Relaxed surfaces of Mo3CoPt2 (Pmma)

Miller indices refer to the conventional cell with roughly a = 4.4 Å, b = 8.1 Å, c = 4.8 Å. A slab's termination, or an adsorbate's site, needn't be the most stable one. Unless it was free, the lattice is the bulk crystal's, which may come from another functional.

A (001) slab (4 Co, 12 Mo and 8 Pt atoms), relaxed in r2SCAN:
24
Lattice="4.406 0 0 0 8.0721 0 0 0 22.7156" pbc="T T F"
Pt 3.304 1.408 7.4
Pt 3.304 6.664 7.4
Co 3.304 4.036 7.598
Mo 1.101 0 8.066
Mo 1.101 2.792 8.132
Mo 1.101 5.28 8.132
Mo 3.304 0 9.685
Mo 3.304 2.778 9.783
Mo 3.304 5.294 9.783
Pt 1.101 1.376 10.536
Pt 1.101 6.696 10.536
Co 1.101 4.036 10.58
Co 3.304 4.036 12.136
Pt 3.304 1.376 12.179
Pt 3.304 6.696 12.179
Mo 1.101 2.778 12.933
Mo 1.101 5.294 12.933
Mo 1.101 0 13.031
Mo 3.304 2.792 14.583
Mo 3.304 5.28 14.583
Mo 3.304 0 14.65
Co 1.101 4.036 15.118
Pt 1.101 1.408 15.315
Pt 1.101 6.664 15.315

A (001) slab with H2O added as an adsorbate (8 Co, 2 H, 24 Mo, 1 O and 16 Pt atoms), relaxed in r2SCAN with the first 24 atoms held:
51
Lattice="-8.8119 0 0 -4.406 -8.0721 0 0 0 22.7156" pbc="T T F"
Pt -9.913 -6.664 6.15
Pt -5.507 -6.664 6.15
Pt -5.507 -1.408 6.15
Pt -1.101 -1.408 6.15
Co -9.913 -4.036 6.348
Co -5.507 -4.036 6.348
Mo -7.71 0 6.816
Mo -3.304 0 6.816
Mo -7.71 -5.28 6.882
Mo -3.304 -5.28 6.882
Mo -7.71 -2.792 6.882
Mo -3.304 -2.792 6.882
Mo -5.507 0 8.435
Mo -1.101 0 8.435
Mo -9.913 -5.294 8.533
Mo -5.507 -5.294 8.533
Mo -9.913 -2.778 8.533
Mo -5.507 -2.778 8.533
Pt -12.116 -6.696 9.286
Pt -7.71 -6.696 9.286
Co -7.71 -4.036 9.33
Co -3.304 -4.036 9.33
Pt -7.71 -1.376 9.286
Pt -3.304 -1.376 9.286
Pt -9.919 -6.698 10.932
Pt -5.502 -6.696 10.934
Co -9.92 -4.036 10.89
Co -5.497 -4.036 10.901
Pt -5.503 -1.376 10.934
Pt -1.107 -1.374 10.933
Mo -7.712 -5.3 11.679
Mo -3.304 -5.284 11.703
Mo -7.712 -2.773 11.679
Mo -3.304 -2.789 11.703
Mo -7.709 -8.066 11.771
Mo -7.709 -0.006 11.773
Mo -9.895 -5.288 13.323
Mo -5.517 -5.285 13.331
Mo -9.896 -2.785 13.324
Mo -5.517 -2.786 13.331
Mo -5.507 0 13.402
Mo -1.103 -0.001 13.402
Co -7.715 -4.036 13.862
Co -3.322 -4.036 13.977
Pt -12.116 -6.679 14.056
Pt -7.708 -6.658 14.068
Pt -7.709 -1.414 14.068
Pt -3.304 -1.394 14.057
O -3.176 -4.039 16.077
H -11.344 -4.728 16.294
H -2.749 -3.201 16.304

A (001) slab with H2O added as an adsorbate (8 Co, 2 H, 24 Mo, 1 O and 16 Pt atoms), relaxed in r2SCAN with the first 24 atoms held:
51
Lattice="-8.8119 0 0 -4.406 -8.0721 0 0 0 22.7156" pbc="T T F"
Pt -9.913 -6.664 6.15
Pt -5.507 -6.664 6.15
Pt -5.507 -1.408 6.15
Pt -1.101 -1.408 6.15
Co -9.913 -4.036 6.348
Co -5.507 -4.036 6.348
Mo -7.71 0 6.816
Mo -3.304 0 6.816
Mo -7.71 -5.28 6.882
Mo -3.304 -5.28 6.882
Mo -7.71 -2.792 6.882
Mo -3.304 -2.792 6.882
Mo -5.507 0 8.435
Mo -1.101 0 8.435
Mo -9.913 -5.294 8.533
Mo -5.507 -5.294 8.533
Mo -9.913 -2.778 8.533
Mo -5.507 -2.778 8.533
Pt -12.116 -6.696 9.286
Pt -7.71 -6.696 9.286
Co -7.71 -4.036 9.33
Co -3.304 -4.036 9.33
Pt -7.71 -1.376 9.286
Pt -3.304 -1.376 9.286
Pt -9.913 -6.707 10.943
Pt -5.507 -6.698 10.934
Co -9.913 -4.042 10.882
Co -5.507 -4.03 10.883
Pt -5.507 -1.366 10.942
Pt -1.101 -1.374 10.934
Mo -7.715 -5.289 11.669
Mo -3.3 -5.289 11.669
Mo -7.705 -2.78 11.67
Mo -3.31 -2.78 11.67
Mo -7.703 0 11.794
Mo -3.312 0 11.794
Mo -9.913 -5.319 13.332
Mo -5.507 -5.24 13.321
Mo -9.913 -2.848 13.316
Mo -5.507 -2.768 13.331
Mo -5.507 -8.067 13.399
Mo -5.507 -0.018 13.509
Co -7.713 -4.042 13.855
Co -3.302 -4.042 13.855
Pt -12.166 -6.64 14.056
Pt -7.661 -6.64 14.056
Pt -7.763 -1.436 14.054
Pt -3.252 -1.436 14.054
O -5.507 -0.062 15.856
H -10.688 -7.588 16.077
H -9.139 -7.588 16.077

A (001) slab with NH3 added as an adsorbate (8 Co, 3 H, 24 Mo, 1 N and 16 Pt atoms), relaxed in r2SCAN with the first 24 atoms held:
52
Lattice="-8.8119 0 0 -4.406 -8.0721 0 0 0 22.7156" pbc="T T F"
Pt -9.913 -6.664 6.15
Pt -5.507 -6.664 6.15
Pt -5.507 -1.408 6.15
Pt -1.101 -1.408 6.15
Co -9.913 -4.036 6.348
Co -5.507 -4.036 6.348
Mo -7.71 0 6.816
Mo -3.304 0 6.816
Mo -7.71 -5.28 6.882
Mo -3.304 -5.28 6.882
Mo -7.71 -2.792 6.882
Mo -3.304 -2.792 6.882
Mo -5.507 0 8.435
Mo -1.101 0 8.435
Mo -9.913 -5.294 8.533
Mo -5.507 -5.294 8.533
Mo -9.913 -2.778 8.533
Mo -5.507 -2.778 8.533
Pt -12.116 -6.696 9.286
Pt -7.71 -6.696 9.286
Co -7.71 -4.036 9.33
Co -3.304 -4.036 9.33
Pt -7.71 -1.376 9.286
Pt -3.304 -1.376 9.286
Pt -9.918 -6.696 10.934
Pt -5.502 -6.697 10.934
Co -9.922 -4.036 10.894
Co -5.5 -4.036 10.892
Pt -5.502 -1.375 10.933
Pt -1.107 -1.375 10.933
Mo -7.71 -5.3 11.68
Mo -3.304 -5.281 11.702
Mo -7.71 -2.772 11.678
Mo -3.304 -2.792 11.703
Mo -7.71 -8.066 11.774
Mo -7.71 -0.007 11.773
Mo -9.906 -5.283 13.327
Mo -5.518 -5.285 13.327
Mo -9.903 -2.785 13.325
Mo -5.52 -2.785 13.325
Mo -5.507 -8.07 13.403
Mo -5.508 -0.001 13.403
Co -7.71 -4.035 13.862
Co -3.305 -4.037 14.016
Pt -12.116 -6.683 14.058
Pt -7.712 -6.654 14.07
Pt -7.712 -1.417 14.071
Pt -3.304 -1.39 14.059
N -3.32 -4.019 16.047
H -3.44 -4.959 16.412
H -2.45 -3.645 16.411
H -4.083 -3.447 16.395

A (001) slab with NH3 added as an adsorbate (8 Co, 3 H, 24 Mo, 1 N and 16 Pt atoms), relaxed in r2SCAN with the first 24 atoms held:
52
Lattice="-8.8119 0 0 -4.406 -8.0721 0 0 0 22.7156" pbc="T T F"
Pt -9.913 -6.664 6.15
Pt -5.507 -6.664 6.15
Pt -5.507 -1.408 6.15
Pt -1.101 -1.408 6.15
Co -9.913 -4.036 6.348
Co -5.507 -4.036 6.348
Mo -7.71 0 6.816
Mo -3.304 0 6.816
Mo -7.71 -5.28 6.882
Mo -3.304 -5.28 6.882
Mo -7.71 -2.792 6.882
Mo -3.304 -2.792 6.882
Mo -5.507 0 8.435
Mo -1.101 0 8.435
Mo -9.913 -5.294 8.533
Mo -5.507 -5.294 8.533
Mo -9.913 -2.778 8.533
Mo -5.507 -2.778 8.533
Pt -12.116 -6.696 9.286
Pt -7.71 -6.696 9.286
Co -7.71 -4.036 9.33
Co -3.304 -4.036 9.33
Pt -7.71 -1.376 9.286
Pt -3.304 -1.376 9.286
Pt -9.914 -6.707 10.941
Pt -5.508 -6.698 10.934
Co -9.915 -4.042 10.881
Co -5.51 -4.03 10.881
Pt -5.508 -1.365 10.941
Pt -1.102 -1.374 10.934
Mo -7.718 -5.291 11.669
Mo -3.3 -5.291 11.668
Mo -7.706 -2.782 11.668
Mo -3.312 -2.781 11.669
Mo -7.702 0 11.798
Mo -3.314 0 11.796
Mo -9.916 -5.32 13.33
Mo -5.509 -5.219 13.316
Mo -9.915 -2.853 13.316
Mo -5.51 -2.752 13.33
Mo -1.103 0 13.393
Mo -5.51 0 13.548
Co -7.712 -4.036 13.856
Co -3.306 -4.036 13.856
Pt -12.181 -6.632 14.057
Pt -7.651 -6.632 14.055
Pt -7.775 -1.44 14.057
Pt -3.245 -1.44 14.055
N -5.529 0 15.858
H -9.47 -7.247 16.224
H -5.064 -0.825 16.224
H -6.492 0 16.188
